Relaxed structures: P21 HfZrO4(001) [ferroelectric hafnia (100)] on R-3m Bi2Te2S(0001)

3 cells of HfZrO4(001) on 5 of Bi2Te2S(0001), with [110] along [10-10]; the film is strained by +3.3% and −0.6% in the plane and −0.7% along its normal. The learned potential PET-MAD placed the film on the substrate, for up to three pairs of terminations. DFT then relaxed up to 6 Å on each side of the interface, with the rest of the substrate held and the rest of the film rigid, and the same atoms of each slab alone.

The interface (30 Bi, 24 Hf, 96 O, 15 S, 30 Te and 24 Zr atoms), relaxed in r2SCAN+rVV10:
219
Lattice="0 7.3771 0 -10.648 -3.6886 0 0 0 64" pbc="T T F"
Te -10.642 -3.686 6.896
Te -8.512 0.003 6.896
Te -4.253 0.003 6.896
Te -6.383 3.692 6.896
Te -2.124 3.692 6.896
Bi -8.513 -2.454 8.668
Bi -10.643 1.235 8.668
Bi -6.384 1.235 8.668
Bi -2.124 1.235 8.668
Bi -4.254 4.924 8.668
S -10.643 -1.227 10.411
S -6.384 -1.227 10.411
S -8.514 2.462 10.411
S -4.254 2.462 10.411
S -2.125 6.15 10.411
Bi -8.518 0 12.134
Bi -4.259 0 12.134
Bi 0 0 12.134
Bi -6.389 3.689 12.134
Bi -2.13 3.689 12.134
Te -8.518 -2.459 13.912
Te -6.389 1.229 13.912
Te -2.13 1.23 13.912
Te -4.259 4.918 13.912
Te 0 4.918 13.912
Te -6.389 -1.23 17.091
Te -8.518 2.459 17.091
Te -4.259 2.459 17.091
Te 0 2.459 17.091
Te -2.13 6.148 17.091
Bi -8.518 0 18.868
Bi -4.259 0 18.868
Bi 0 0 18.868
Bi -6.389 3.689 18.868
Bi -2.13 3.689 18.868
S -8.518 -2.459 20.598
S -6.389 1.229 20.598
S -2.13 1.23 20.598
S -4.259 4.918 20.598
S 0 4.918 20.598
Bi -6.389 -1.23 22.328
Bi -8.518 2.459 22.328
Bi -4.259 2.459 22.328
Bi 0 2.459 22.328
Bi -2.13 6.148 22.328
Te -8.518 0 24.105
Te -4.259 0 24.105
Te 0 0 24.105
Te -6.389 3.689 24.105
Te -2.13 3.689 24.105
Te -8.518 -2.459 27.285
Te -6.389 1.229 27.285
Te -2.13 1.23 27.285
Te -4.259 4.918 27.285
Te 0 4.918 27.285
Bi -6.389 -1.23 29.062
Bi -8.518 2.459 29.062
Bi -4.259 2.459 29.062
Bi 0 2.459 29.062
Bi -2.13 6.148 29.062
S -8.53 0.032 30.8
S -4.258 0.035 30.802
S -6.4 3.649 30.772
S -10.631 3.67 30.79
S -2.124 3.661 30.791
Bi -8.528 -2.48 32.531
Bi -10.635 1.205 32.528
Bi -6.39 1.2 32.495
Bi -2.141 1.197 32.518
Bi -4.253 4.888 32.528
Te -6.374 -1.251 34.294
Te -10.618 -1.249 34.299
Te -4.24 2.435 34.254
Te -8.534 2.467 34.278
Te -2.172 6.107 34.295
O -8.156 0.511 36.811
O -1.055 0.524 36.816
O -4.604 4.257 36.821
O -4.536 0.638 37.008
O -0.988 4.347 37.007
O -8.081 4.368 37.007
Hf -9.967 -3.101 37.752
Hf -6.424 0.565 37.753
Hf -2.87 4.283 37.76
Hf -9.868 0.58 37.908
Hf -2.768 0.58 37.914
Hf -6.32 4.282 37.915
O -6.066 -1.196 38.614
O -9.602 2.493 38.575
O -2.516 2.493 38.58
O -9.851 -1.339 38.792
O -6.304 2.346 38.768
O -2.745 6.038 38.803
O -8.061 0.519 39.37
O -0.96 0.522 39.372
O -4.512 4.209 39.376
O -4.13 0.676 39.7
O -7.682 4.364 39.698
O -0.581 4.368 39.696
Zr -4.518 -1.321 40.304
Zr -8.067 2.368 40.291
Zr -0.966 2.371 40.295
Zr -4.557 2.475 40.549
Zr -8.107 -1.211 40.551
Zr -1.012 6.167 40.552
O -6.208 -0.64 41.195
O -9.757 3.048 41.185
O -2.658 3.05 41.187
O -9.974 -1.132 41.578
O -6.424 2.555 41.572
O -2.875 6.247 41.584
O -8.218 0.745 41.908
O -1.118 0.745 41.909
O -4.668 4.434 41.91
O -7.954 -2.472 42.346
O -4.404 1.216 42.346
O -0.855 4.905 42.346
Hf -9.915 -3.047 42.902
Hf -6.366 0.641 42.902
Hf -2.816 4.33 42.902
Hf -9.812 0.506 43.224
Hf -2.713 0.506 43.224
Hf -6.262 4.195 43.224
O -5.743 -1.123 43.752
O -9.292 2.566 43.752
O -2.193 2.566 43.752
O -9.747 -1.387 44.244
O -6.198 2.302 44.244
O -2.648 5.991 44.244
O -7.974 0.461 44.448
O -0.876 0.461 44.448
O -4.425 4.15 44.448
O -3.943 0.723 44.952
O -7.492 4.411 44.952
O -0.394 4.411 44.952
Zr -4.497 -1.336 45.495
Zr -8.046 2.352 45.495
Zr -0.948 2.352 45.495
Zr -8.142 -1.21 45.809
Zr -4.592 2.479 45.809
Zr -1.043 6.168 45.809
O -6.181 -0.589 46.374
O -9.73 3.1 46.374
O -2.631 3.1 46.374
O -9.992 -1.118 46.881
O -6.443 2.571 46.881
O -2.894 6.26 46.881
O -8.223 0.733 47.066
O -1.125 0.733 47.066
O -4.674 4.421 47.066
O -7.953 -2.473 47.555
O -4.403 1.216 47.555
O -0.854 4.904 47.555
Hf -9.914 -3.048 48.112
Hf -6.365 0.641 48.112
Hf -2.816 4.329 48.112
Hf -9.811 0.505 48.434
Hf -2.712 0.505 48.434
Hf -6.261 4.194 48.434
O -5.742 -1.124 48.962
O -9.291 2.565 48.962
O -2.193 2.565 48.962
O -9.746 -1.387 49.453
O -6.197 2.301 49.453
O -2.648 5.99 49.453
O -7.974 0.46 49.658
O -0.875 0.461 49.658
O -4.424 4.149 49.658
O -3.942 0.722 50.161
O -7.492 4.41 50.161
O -0.393 4.41 50.161
Zr -4.496 -1.337 50.704
Zr -8.046 2.351 50.704
Zr -0.947 2.351 50.704
Zr -8.141 -1.21 51.019
Zr -4.592 2.478 51.019
Zr -1.042 6.167 51.019
O -6.18 -0.59 51.584
O -9.729 3.099 51.584
O -2.63 3.099 51.584
O -9.974 -1.114 52.027
O -6.424 2.575 52.027
O -2.875 6.263 52.027
O -8.206 0.741 52.369
O -1.108 0.74 52.369
O -4.657 4.429 52.369
O -7.967 -2.544 52.738
O -4.418 1.144 52.738
O -0.868 4.833 52.738
Hf -9.886 -3.033 53.356
Hf -6.336 0.656 53.356
Hf -2.787 4.344 53.356
Hf -9.823 0.545 53.65
Hf -2.724 0.545 53.65
Hf -6.273 4.234 53.65
O -5.993 -1.134 54.268
O -9.542 2.555 54.268
O -2.443 2.555 54.268
O -9.772 -1.322 54.536
O -6.223 2.366 54.536
O -2.674 6.055 54.536
O -8.045 0.561 55.107
O -0.947 0.56 55.107
O -4.496 4.249 55.107
O -4.186 0.642 55.346
O -7.735 4.33 55.346
O -0.636 4.33 55.346
Zr -8.08 -1.233 56.137
Zr -4.461 -1.243 56.053
Zr -8.01 2.445 56.053
Zr -0.912 2.445 56.053
Zr -4.531 2.456 56.137
Zr -0.982 6.144 56.137
O -6.229 -1.156 56.989
O -9.779 2.532 56.989
O -2.68 2.532 56.989
O -9.806 -1.285 57.125
O -6.257 2.404 57.125
O -2.707 6.092 57.125

The strained slab of P21 HfZrO4(001) [ferroelectric hafnia (100)] alone (24 Hf, 96 O and 24 Zr atoms), relaxed in r2SCAN+rVV10:
144
Lattice="0 7.3771 0 -10.648 -3.6886 0 0 0 33.6" pbc="T T F"
O -8.138 0.553 6.645
O -1.039 0.553 6.645
O -4.589 4.242 6.645
O -4.535 0.665 6.829
O -8.084 4.354 6.829
O -0.985 4.354 6.829
Hf -9.963 -3.095 7.603
Hf -6.413 0.594 7.603
Hf -2.864 4.282 7.603
Hf -9.863 0.597 7.739
Hf -2.764 0.597 7.739
Hf -6.313 4.286 7.739
O -6.066 -1.19 8.43
O -9.616 2.499 8.43
O -2.517 2.499 8.43
O -9.849 -1.321 8.619
O -6.299 2.368 8.619
O -2.75 6.056 8.619
O -8.057 0.533 9.209
O -0.958 0.533 9.209
O -4.508 4.221 9.209
O -4.143 0.688 9.525
O -7.692 4.377 9.525
O -0.593 4.377 9.525
Zr -4.508 -1.308 10.134
Zr -8.057 2.381 10.134
Zr -0.958 2.381 10.134
Zr -8.095 -1.2 10.388
Zr -4.546 2.489 10.388
Zr -0.997 6.178 10.388
O -6.198 -0.63 11.028
O -9.747 3.058 11.028
O -2.649 3.058 11.028
O -9.962 -1.118 11.412
O -6.412 2.57 11.412
O -2.863 6.259 11.412
O -8.204 0.758 11.747
O -1.105 0.758 11.747
O -4.655 4.447 11.747
O -7.94 -2.46 12.184
O -4.391 1.229 12.184
O -0.842 4.917 12.184
Hf -9.902 -3.035 12.74
Hf -6.353 0.654 12.74
Hf -2.803 4.342 12.74
Hf -9.798 0.518 13.062
Hf -2.7 0.518 13.062
Hf -6.249 4.207 13.062
O -5.73 -1.11 13.59
O -9.279 2.578 13.59
O -2.18 2.578 13.59
O -9.734 -1.374 14.082
O -6.185 2.314 14.082
O -2.635 6.003 14.082
O -7.961 0.474 14.286
O -0.863 0.474 14.286
O -4.412 4.162 14.286
O -3.93 0.735 14.79
O -7.479 4.423 14.79
O -0.381 4.423 14.79
Zr -4.484 -1.324 15.332
Zr -8.033 2.364 15.332
Zr -0.935 2.365 15.332
Zr -8.129 -1.197 15.647
Zr -4.579 2.491 15.647
Zr -1.03 6.18 15.647
O -6.168 -0.576 16.212
O -9.717 3.112 16.212
O -2.618 3.112 16.212
O -9.979 -1.105 16.719
O -6.43 2.583 16.719
O -2.88 6.272 16.719
O -8.21 0.745 16.904
O -1.111 0.745 16.904
O -4.661 4.434 16.904
O -7.94 -2.461 17.393
O -4.39 1.228 17.393
O -0.841 4.917 17.393
Hf -9.901 -3.036 17.95
Hf -6.352 0.653 17.95
Hf -2.803 4.342 17.95
Hf -9.798 0.518 18.272
Hf -2.699 0.518 18.272
Hf -6.248 4.206 18.272
O -5.729 -1.111 18.799
O -9.278 2.577 18.799
O -2.179 2.577 18.799
O -9.733 -1.375 19.291
O -6.184 2.313 19.291
O -2.634 6.002 19.291
O -7.961 0.473 19.496
O -0.862 0.473 19.496
O -4.411 4.161 19.496
O -3.929 0.734 19.999
O -7.479 4.423 19.999
O -0.38 4.423 19.999
Zr -4.483 -1.325 20.542
Zr -8.033 2.364 20.542
Zr -0.934 2.364 20.542
Zr -8.128 -1.198 20.856
Zr -4.579 2.491 20.856
Zr -1.029 6.179 20.856
O -6.167 -0.577 21.422
O -9.716 3.111 21.422
O -2.617 3.111 21.422
O -9.961 -1.102 21.865
O -6.411 2.587 21.865
O -2.862 6.276 21.865
O -8.193 0.753 22.207
O -1.095 0.753 22.207
O -4.644 4.441 22.207
O -7.954 -2.532 22.576
O -4.405 1.157 22.576
O -0.855 4.845 22.576
Hf -9.873 -3.021 23.194
Hf -6.323 0.668 23.194
Hf -2.774 4.356 23.194
Hf -9.809 0.558 23.488
Hf -2.711 0.558 23.488
Hf -6.26 4.246 23.488
O -5.979 -1.121 24.105
O -9.529 2.567 24.105
O -2.43 2.567 24.105
O -9.759 -1.31 24.374
O -6.21 2.379 24.374
O -2.66 6.067 24.374
O -8.032 0.573 24.945
O -0.933 0.573 24.945
O -4.483 4.261 24.945
O -4.173 0.654 25.184
O -7.722 4.343 25.184
O -0.623 4.343 25.184
Zr -4.448 -1.231 25.891
Zr -7.997 2.458 25.891
Zr -0.898 2.458 25.891
Zr -8.067 -1.22 25.974
Zr -4.518 2.468 25.974
Zr -0.969 6.157 25.974
O -6.216 -1.144 26.827
O -9.765 2.545 26.827
O -2.667 2.545 26.827
O -9.793 -1.272 26.962
O -6.244 2.416 26.962
O -2.694 6.105 26.962

The interface (30 Bi, 24 Hf, 96 O, 15 S, 30 Te and 24 Zr atoms), relaxed in r2SCAN+rVV10:
219
Lattice="0 7.3771 0 -10.648 -3.6886 0 0 0 64" pbc="T T F"
Te -10.642 -3.686 6.955
Te -8.512 0.003 6.955
Te -4.253 0.003 6.955
Te -6.383 3.692 6.955
Te -2.124 3.692 6.955
Bi -8.513 -2.454 8.727
Bi -10.643 1.235 8.727
Bi -6.384 1.235 8.727
Bi -2.124 1.235 8.727
Bi -4.254 4.924 8.727
S -10.643 -1.227 10.469
S -6.384 -1.227 10.469
S -8.514 2.462 10.469
S -4.254 2.462 10.469
S -2.125 6.15 10.469
Bi -8.518 0 12.193
Bi -4.259 0 12.193
Bi 0 0 12.193
Bi -6.389 3.689 12.193
Bi -2.13 3.689 12.193
Te -8.518 -2.459 13.97
Te -6.389 1.229 13.97
Te -2.13 1.23 13.97
Te -4.259 4.918 13.97
Te 0 4.918 13.97
Te -6.389 -1.23 17.149
Te -8.518 2.459 17.149
Te -4.259 2.459 17.149
Te 0 2.459 17.149
Te -2.13 6.148 17.149
Bi -8.518 0 18.927
Bi -4.259 0 18.927
Bi 0 0 18.927
Bi -6.389 3.689 18.927
Bi -2.13 3.689 18.927
S -8.518 -2.459 20.657
S -6.389 1.229 20.657
S -2.13 1.23 20.657
S -4.259 4.918 20.657
S 0 4.918 20.657
Bi -6.389 -1.23 22.387
Bi -8.518 2.459 22.387
Bi -4.259 2.459 22.387
Bi 0 2.459 22.387
Bi -2.13 6.148 22.387
Te -8.518 0 24.164
Te -4.259 0 24.164
Te 0 0 24.164
Te -6.389 3.689 24.164
Te -2.13 3.689 24.164
Te -8.518 -2.459 27.343
Te -6.389 1.229 27.343
Te -2.13 1.23 27.343
Te -4.259 4.918 27.343
Te 0 4.918 27.343
Bi -6.389 -1.23 29.12
Bi -8.518 2.459 29.12
Bi -4.259 2.459 29.12
Bi 0 2.459 29.12
Bi -2.13 6.148 29.12
S -8.555 -0.007 30.849
S -4.252 0.033 30.836
S -6.416 3.688 30.833
S -2.09 3.661 30.838
S -10.63 3.692 30.858
Bi -8.488 -2.514 32.576
Bi -6.393 1.167 32.566
Bi -2.139 1.163 32.587
Bi -4.254 4.876 32.57
Bi -0.016 4.875 32.588
Te -10.626 -1.251 34.323
Te -6.328 -1.263 34.335
Te -8.53 2.436 34.339
Te -4.287 2.435 34.285
Te -2.165 6.104 34.37
O -7.645 0.44 36.755
O -0.563 0.466 36.764
O -4.066 4.325 36.775
O -3.907 0.7 36.946
O -7.436 4.263 36.968
O -0.351 4.327 36.975
Zr -3.999 -1.249 37.635
Zr -7.597 2.254 37.624
Zr -0.471 2.294 37.611
Zr -7.562 -1.32 37.841
Zr -4.037 2.527 37.836
Zr -0.484 6.099 37.861
O -5.706 -0.869 38.545
O -9.261 2.809 38.543
O -2.153 2.83 38.512
O -9.449 -1.291 38.734
O -5.915 2.415 38.74
O -2.361 6.138 38.816
O -7.68 0.627 39.317
O -0.577 0.642 39.324
O -4.12 4.261 39.342
O -3.911 1.037 39.639
O -7.459 4.734 39.664
O -0.364 4.72 39.667
Hf -5.846 0.598 40.245
Hf -9.404 -3.094 40.254
Hf -2.299 4.27 40.27
Hf -9.295 0.538 40.576
Hf -2.206 0.514 40.565
Hf -5.748 4.224 40.578
O -5.273 -1.161 41.13
O -8.83 2.527 41.138
O -1.738 2.517 41.134
O -9.25 -1.392 41.505
O -5.698 2.295 41.506
O -2.145 5.974 41.524
O -0.353 0.449 41.867
O -7.452 0.45 41.868
O -3.906 4.141 41.879
O -10.523 0.698 42.316
O -3.425 0.698 42.316
O -6.974 4.387 42.316
Zr -3.979 -1.361 42.858
Zr -7.528 2.328 42.858
Zr -0.429 2.328 42.858
Zr -7.623 -1.234 43.173
Zr -4.074 2.454 43.173
Zr -0.525 6.143 43.173
O -5.662 -0.613 43.738
O -9.211 3.075 43.738
O -2.113 3.076 43.738
O -9.474 -1.142 44.245
O -5.924 2.546 44.245
O -2.375 6.235 44.245
O -7.705 0.708 44.431
O -0.606 0.708 44.431
O -4.155 4.397 44.431
O -7.434 -2.498 44.919
O -3.885 1.191 44.919
O -0.336 4.88 44.919
Hf -9.396 -3.072 45.476
Hf -5.847 0.616 45.476
Hf -2.297 4.305 45.476
Hf -9.292 0.481 45.798
Hf -2.194 0.481 45.798
Hf -5.743 4.169 45.798
O -5.223 -1.148 46.325
O -8.773 2.54 46.325
O -1.674 2.54 46.325
O -9.228 -1.412 46.818
O -5.678 2.277 46.818
O -2.129 5.965 46.818
O -7.455 0.436 47.022
O -0.357 0.436 47.022
O -3.906 4.125 47.022
O -10.523 0.697 47.526
O -3.424 0.697 47.526
O -6.973 4.386 47.526
Zr -3.978 -1.362 48.068
Zr -7.527 2.327 48.068
Zr -0.429 2.327 48.068
Zr -7.623 -1.235 48.383
Zr -4.073 2.454 48.383
Zr -0.524 6.142 48.383
O -5.661 -0.614 48.948
O -9.211 3.075 48.948
O -2.112 3.075 48.948
O -9.473 -1.143 49.455
O -5.924 2.546 49.455
O -2.374 6.234 49.455
O -7.704 0.708 49.64
O -0.605 0.708 49.64
O -4.155 4.396 49.64
O -7.434 -2.498 50.129
O -3.884 1.19 50.129
O -0.335 4.879 50.129
Hf -9.395 -3.073 50.685
Hf -5.846 0.615 50.685
Hf -2.296 4.304 50.685
Hf -9.291 0.48 51.007
Hf -2.193 0.48 51.007
Hf -5.742 4.168 51.007
O -5.223 -1.149 51.535
O -8.772 2.54 51.535
O -1.673 2.54 51.535
O -9.212 -1.403 51.963
O -5.662 2.286 51.963
O -2.113 5.974 51.963
O -7.469 0.448 52.334
O -0.37 0.448 52.334
O -3.92 4.137 52.334
O -10.559 0.66 52.732
O -3.46 0.66 52.732
O -7.009 4.348 52.732
Zr -3.984 -1.319 53.303
Zr -7.533 2.37 53.303
Zr -0.435 2.37 53.303
Zr -7.625 -1.273 53.594
Zr -4.076 2.416 53.594
Zr -0.526 6.104 53.594
O -5.696 -0.816 54.244
O -9.246 2.873 54.244
O -2.147 2.873 54.244
O -9.431 -1.397 54.517
O -5.881 2.292 54.517
O -2.332 5.98 54.517
O -7.709 0.527 55.157
O -0.61 0.527 55.157
O -4.159 4.215 55.157
O -3.904 0.859 55.351
O -7.453 4.548 55.351
O -0.354 4.548 55.351
Hf -9.346 -3.103 56.02
Hf -5.797 0.586 56.02
Hf -2.247 4.274 56.02
Hf -9.336 0.515 56.307
Hf -2.237 0.515 56.307
Hf -5.787 4.204 56.307
O -5.711 -1.226 56.952
O -9.26 2.462 56.952
O -2.161 2.463 56.952
O -9.396 -1.337 57.098
O -5.847 2.351 57.098
O -2.298 6.04 57.098

The strained slab of P21 HfZrO4(001) [ferroelectric hafnia (100)] alone (24 Hf, 96 O and 24 Zr atoms), relaxed in r2SCAN+rVV10:
144
Lattice="0 7.3771 0 -10.648 -3.6886 0 0 0 33.6" pbc="T T F"
O -7.495 0.485 6.611
O -3.772 5.447 6.698
O -4.25 1.752 6.776
O -0.448 4.231 6.77
O -1.45 0.437 6.889
O -6.556 4.126 6.996
Zr -4.427 3.668 7.423
Zr -3.656 -0.067 7.547
Zr -7.428 2.167 7.64
Zr -0.727 2.283 7.592
Zr -7.341 -1.26 7.689
Zr -0.573 5.915 7.732
O -9.35 -1.533 8.146
O -9.277 2.863 8.133
O -5.558 -0.511 8.323
O -2.349 3.135 8.351
O -2.24 6.249 8.928
O -5.963 2.516 8.997
O -7.703 0.537 9.181
O -0.562 0.937 9.265
O -4.229 4.461 9.279
O -7.387 -2.471 9.514
O -3.808 0.87 9.5
O -0.312 4.628 9.468
Hf -9.33 -2.955 9.986
Hf -5.77 0.592 10.137
Hf -2.366 4.289 10.131
Hf -2.131 0.467 10.54
Hf -9.276 0.644 10.527
Hf -5.771 4.14 10.527
O -8.779 2.628 10.908
O -5.312 -1.147 11.07
O -1.761 2.562 11.051
O -9.26 -1.349 11.305
O -5.652 2.248 11.526
O -2.102 5.945 11.509
O -7.505 0.499 11.781
O -0.328 0.463 11.775
O -3.932 4.156 11.761
O -10.523 0.718 12.219
O -3.424 0.718 12.219
O -6.974 4.406 12.219
Zr -3.978 -1.341 12.761
Zr -7.528 2.347 12.761
Zr -0.429 2.347 12.761
Zr -7.623 -1.214 13.076
Zr -4.074 2.474 13.076
Zr -0.524 6.163 13.076
O -5.662 -0.593 13.641
O -9.211 3.095 13.641
O -2.112 3.095 13.641
O -9.473 -1.122 14.148
O -5.924 2.566 14.148
O -2.375 6.255 14.148
O -7.704 0.728 14.334
O -0.606 0.728 14.334
O -4.155 4.417 14.334
O -7.434 -2.478 14.822
O -3.885 1.211 14.822
O -0.335 4.899 14.822
Hf -9.395 -3.053 15.379
Hf -5.846 0.636 15.379
Hf -2.297 4.325 15.379
Hf -9.292 0.501 15.701
Hf -2.193 0.501 15.701
Hf -5.742 4.189 15.701
O -5.223 -1.128 16.229
O -8.772 2.56 16.229
O -1.674 2.56 16.229
O -9.227 -1.392 16.721
O -5.678 2.296 16.721
O -2.129 5.985 16.721
O -7.455 0.456 16.925
O -0.356 0.456 16.925
O -3.906 4.144 16.925
O -10.522 0.717 17.428
O -3.424 0.717 17.428
O -6.973 4.406 17.428
Zr -3.978 -1.342 17.971
Zr -7.527 2.347 17.971
Zr -0.428 2.347 17.971
Zr -7.622 -1.215 18.285
Zr -4.073 2.473 18.285
Zr -0.523 6.162 18.285
O -5.661 -0.594 18.851
O -9.21 3.094 18.851
O -2.112 3.094 18.851
O -9.473 -1.123 19.358
O -5.923 2.565 19.358
O -2.374 6.254 19.358
O -7.704 0.727 19.543
O -0.605 0.727 19.543
O -4.154 4.416 19.543
O -7.433 -2.479 20.032
O -3.884 1.21 20.032
O -0.335 4.899 20.032
Hf -9.395 -3.054 20.588
Hf -5.845 0.635 20.588
Hf -2.296 4.324 20.588
Hf -9.291 0.5 20.91
Hf -2.192 0.5 20.91
Hf -5.742 4.188 20.91
O -5.222 -1.129 21.438
O -8.772 2.559 21.438
O -1.673 2.559 21.438
O -9.211 -1.383 21.866
O -5.662 2.305 21.866
O -2.113 5.994 21.866
O -7.468 0.468 22.237
O -0.37 0.468 22.237
O -3.919 4.156 22.237
O -10.558 0.679 22.635
O -3.46 0.679 22.635
O -7.009 4.368 22.635
Zr -3.984 -1.299 23.206
Zr -7.533 2.389 23.206
Zr -0.434 2.389 23.206
Zr -7.625 -1.253 23.497
Zr -4.075 2.436 23.497
Zr -0.526 6.124 23.497
O -5.696 -0.796 24.147
O -9.245 2.893 24.147
O -2.147 2.893 24.147
O -9.43 -1.377 24.42
O -5.881 2.311 24.42
O -2.332 6 24.42
O -7.708 0.546 25.06
O -0.61 0.546 25.06
O -4.159 4.235 25.06
O -3.903 0.879 25.254
O -7.453 4.567 25.254
O -0.354 4.567 25.254
Hf -9.346 -3.083 25.923
Hf -5.796 0.605 25.923
Hf -2.247 4.294 25.923
Hf -9.336 0.535 26.21
Hf -2.237 0.535 26.21
Hf -5.786 4.223 26.21
O -5.71 -1.206 26.855
O -9.259 2.482 26.855
O -2.161 2.482 26.855
O -9.396 -1.318 27.001
O -5.847 2.371 27.001
O -2.297 6.059 27.001
